Relaxed structures from a DFT study of the aqueous cleavage of the Si-N bond of Si(NH2)2(OH)-NHSiH3 (a cluster model of silicon nitride) by water (helped by NH3); 3 further explicit waters

They can include metastable forms and fragments. Learned potentials proposed many of the starting structures.

The reactants' complex (20 H, 4 N, 5 O and 2 Si atoms, singlet), relaxed in B3LYP-D4 in a continuum of water:
31
pbc="F F F"
N 0.026 -0.604 -1.943
Si -0.934 -0.16 -0.545
N -2.347 0.692 -1.113
O -0.063 0.762 0.434
N -1.415 -1.639 0.231
Si -0.528 -2.712 1.249
O 0.611 3.241 -0.159
N 2.457 0.102 0.919
O -0.689 0.978 3.005
O 2.429 -1.799 -1.196
O -1.385 3.166 -2.159
H -0.405 -1.292 -2.564
H 0.338 0.178 -2.522
H -3.016 0.976 -0.395
H -2.869 0.239 -1.865
H 3.099 0.884 0.761
H -2.323 -1.997 -0.071
H 0.491 -1.941 2.002
H 0.194 -3.789 0.511
H -1.447 -3.383 2.205
H 0.342 2.304 0.089
H 0.351 3.787 0.597
H 1.433 0.41 0.763
H 2.648 -0.659 0.232
H 2.585 -0.249 1.872
H -0.472 0.872 2.033
H -0.464 0.123 3.399
H 1.545 -1.417 -1.48
H 2.238 -2.714 -0.938
H -1.765 2.306 -1.84
H -0.665 3.334 -1.512

The products' complex (20 H, 4 N, 5 O and 2 Si atoms, singlet), relaxed in B3LYP-D4 in a continuum of water:
31
pbc="F F F"
N -2.574 -1.159 0.246
Si -1.306 0.132 1.156
N -2.635 0.63 2.13
O -0.457 -1.293 1.554
N 1.549 -0.711 -1.308
Si 2.341 -0.218 -2.767
O -0.149 1.207 1.914
N 0.565 2.898 -0.848
O -1.017 0.71 -0.379
O 2.453 0.583 1.097
O 0.107 -3.371 -0.152
H -2.991 -1.837 0.89
H -3.344 -0.673 -0.221
H -2.563 1.41 2.776
H -3.583 0.274 2.064
H 0.376 -1.112 2.014
H 0.616 -0.319 -1.132
H 1.652 -0.615 -4.028
H 2.448 1.261 -2.762
H 3.697 -0.822 -2.784
H 1.485 2.746 -0.429
H -0.109 -2.646 0.482
H 0.211 3.78 -0.472
H -0.441 1.529 -0.478
H -0.169 1.199 2.881
H 1.515 -1.714 -1.117
H 0.719 3.045 -1.849
H 2.245 0.113 0.253
H -2.088 -1.699 -0.475
H -0.12 -4.186 0.318
H 1.567 0.858 1.427

An intermediate (20 H, 4 N, 5 O and 2 Si atoms, singlet), relaxed in B3LYP-D4 in a continuum of water:
31
pbc="F F F"
N -1.85 0.552 1.629
Si -0.012 0.308 0.724
N 0.361 -0.759 2.069
O -0.916 -0.315 -0.537
N 0.185 2.038 0.802
Si 1.323 2.97 -0.097
O 1.516 0.031 -0.094
N 0.203 -1.194 -2.855
O 2.01 -2.699 -0.502
O -0.192 -3.366 1.198
O -2.625 1.512 -1.658
H 0.733 -0.479 -3.357
H -2.472 1.122 1.049
H -0.109 -0.625 2.963
H 1.351 -0.928 2.245
H 1.273 -3.075 0.024
H 0.859 -1.946 -2.63
H 1.236 2.761 -1.568
H 2.737 2.717 0.293
H 1.033 4.404 0.174
H -0.477 -1.576 -3.516
H 2.3 0.234 0.435
H -0.507 2.593 1.302
H -0.435 -0.627 -1.369
H -1.811 0.996 2.551
H -0.082 -2.429 1.533
H 1.867 -1.728 -0.416
H -2.319 -0.35 1.754
H -1.014 -3.35 0.685
H -2.007 0.851 -1.258
H -2.159 2.356 -1.574

An intermediate (20 H, 4 N, 5 O and 2 Si atoms, singlet), relaxed in B3LYP-D4 in a continuum of water:
31
pbc="F F F"
N -0.388 -1.303 -0.651
Si -0.14 -0.447 0.882
N 0.949 0.965 0.946
O -1.531 0.626 0.406
N -0.99 -0.95 2.339
Si -2.627 -0.647 2.757
O 1.251 -1.553 1.2
N 0.462 0.274 -2.798
O -1.794 1.825 -1.976
O 2.566 1.318 -1.236
O 3.213 -1.411 -0.69
H -1.359 -1.338 -0.96
H -0.006 -2.247 -0.68
H 1.725 0.877 1.603
H 0.504 1.868 1.107
H -1.647 1.391 0.986
H -0.515 -1.638 2.921
H -3.628 -1.155 1.776
H -2.898 -1.343 4.047
H -2.936 0.794 2.968
H 1.952 1.244 -0.433
H 1.698 -1.379 2.04
H 0.225 -0.433 -2.026
H 1.321 0.777 -2.508
H 0.591 -0.18 -3.706
H -1.722 1.352 -1.097
H -2.675 1.604 -2.312
H 3.162 -0.474 -0.964
H 3.07 2.135 -1.118
H 2.503 -1.486 0.001
H -0.336 0.936 -2.822

An intermediate (20 H, 4 N, 5 O and 2 Si atoms, singlet), relaxed in B3LYP-D4 in a continuum of water:
31
pbc="F F F"
N 2.904 -0.012 -0.075
Si 1.112 0.344 -0.857
N 1.877 0.981 -2.249
O 0.763 1.215 0.511
N -0.686 0.798 -1.649
Si -1.466 -0.483 -2.618
O 0.737 -1.266 -0.818
N -0.815 -2.294 1.12
O -1.76 1.513 0.785
O 0.903 0.105 3.071
O -1.899 0.083 2.928
H -1.255 -1.594 1.724
H 2.805 -0.466 0.837
H 1.385 1.343 -3.06
H 2.883 0.986 -2.388
H -2.08 2.424 0.853
H -1.569 -2.857 0.719
H -2.562 0.147 -3.397
H -0.487 -1.071 -3.554
H -2.036 -1.489 -1.703
H -0.281 -2.915 1.733
H 0.146 -1.626 -0.07
H -0.622 1.673 -2.182
H -1.292 1.054 -0.818
H 3.473 -0.639 -0.651
H -0.075 0.049 3.168
H -0.231 1.432 0.667
H 3.457 0.837 0.081
H 0.999 0.493 2.173
H -1.909 0.701 2.11
H -2.416 0.536 3.61

An intermediate (20 H, 4 N, 5 O and 2 Si atoms, singlet), relaxed in B3LYP-D4 in a continuum of water:
31
pbc="F F F"
N -1.173 -0.468 -1.964
Si 0.465 -0.339 -0.799
N 1.436 -0.313 -2.225
O -0.09 0.984 -0.062
N 2.196 -0.344 0.31
Si 1.946 -0.902 1.996
O 0.137 -1.823 -0.12
N -2.381 -2.155 0.862
O -2.311 0.951 1.352
O 1.324 2.477 1.547
O -0.909 2.972 -1.591
H -2.411 -2.743 1.697
H -1.195 -1.303 -2.557
H 1.043 -0.157 -3.149
H 2.43 -0.105 -2.212
H -1.452 0.945 0.824
H -2.609 -1.198 1.153
H 2.993 -0.277 2.841
H 0.617 -0.492 2.482
H 2.116 -2.368 2.019
H -3.132 -2.476 0.247
H -0.804 -1.993 0.199
H 2.59 0.603 0.295
H 2.893 -0.943 -0.147
H -2.021 -0.491 -1.392
H 0.78 1.916 0.908
H -2.036 1.092 2.269
H -1.27 0.345 -2.579
H 1.596 3.249 1.03
H -0.58 2.209 -1.024
H -0.187 3.146 -2.211
